Relaxed point defects in FeTeSe (P213)

Each is one defect in a periodic cell, named by the atoms that it adds and removes. Nearby atoms may have rearranged, and its site needn't be the most stable one. Unless it was free, the lattice is the bulk crystal's, which may come from another functional.

One Se vacancy (Fe24Se23Te24, net moment 2 μB), relaxed in r2SCAN+rVV10:
71
Lattice="-6.0049 -6.0049 6.0049 -6.0049 6.0049 6.0049 6.0049 0 -24.0194" pbc="T T T"
Fe 2.961 -0.043 -20.971
Te 0.78 -2.237 -18.765
Se 2.253 0.756 -18.768
Fe 0.038 0.054 -17.977
Se -0.719 -3.746 -17.24
Se 0.709 -0.719 -15.784
Te 2.211 2.278 -15.802
Fe -0.055 3.073 -15.067
Fe -0.053 -2.921 -15.037
Fe 2.87 0 -14.998
Se -2.256 -2.24 -14.261
Se -2.257 3.763 -14.264
Te -0.758 -5.216 -14.246
Te -0.786 0.785 -14.249
Te 0.773 -2.235 -12.788
Se 2.234 0.749 -12.771
Se -3.755 0.778 -12.724
Fe -2.96 -3.037 -12.059
Fe -2.931 2.98 -12.056
Fe 0.047 0.042 -11.967
Fe -5.955 0.055 -11.957
Se -0.756 -3.751 -11.262
Se -0.752 2.223 -11.313
Te -2.243 -0.751 -11.23
Te -2.237 5.23 -11.236
Se 0.751 -0.755 -9.764
Se -5.24 -0.702 -9.756
Te -3.581 2.454 -9.56
Fe -0.057 -2.967 -9.053
Fe -0.017 3.027 -9.124
Fe -3.037 -0.043 -8.93
Se -2.254 -2.253 -8.265
Te -0.799 0.748 -8.223
Te -5.226 -2.237 -6.785
Se -3.772 0.711 -6.726
Fe -2.925 -3.064 -6.075
Fe -5.96 0.042 -5.953
Fe 0.049 0.038 -5.956
Fe -2.983 2.863 -6.001
Te -2.224 -0.793 -5.228
Se -0.75 2.221 -5.234
Te -3.687 -3.815 -3.821
Se -5.242 -0.736 -3.762
Te -3.786 2.208 -3.727
Fe -3.046 -0.063 -2.946
Se -2.248 -2.266 -2.258
Se -2.243 3.74 -2.25
Te -6.806 0.73 -2.231
Te -0.765 0.762 -2.222
Te -5.282 -2.223 -0.761
Te -5.227 3.764 -0.772
Se -3.746 0.741 -0.74
Fe -2.975 -3.052 -0.062
Fe -5.966 0.036 0.038
Fe -2.944 2.956 -0.043
Te -8.233 -0.811 0.714
Se -6.735 2.245 0.737
Te -2.229 -0.77 0.771
Te -3.773 -3.77 2.235
Te -3.762 2.238 2.235
Se -5.25 -0.754 2.257
Se -5.252 5.252 2.259
Fe -6.051 -2.964 2.963
Fe -9.029 -0.078 3.024
Fe -6.041 3.047 2.953
Te -6.764 0.759 3.761
Se -9.752 0.741 5.239
Te -5.236 3.783 5.232
Se -6.764 2.265 6.743
Te -8.243 -0.767 6.772
Fe -9.062 -0.038 9.058
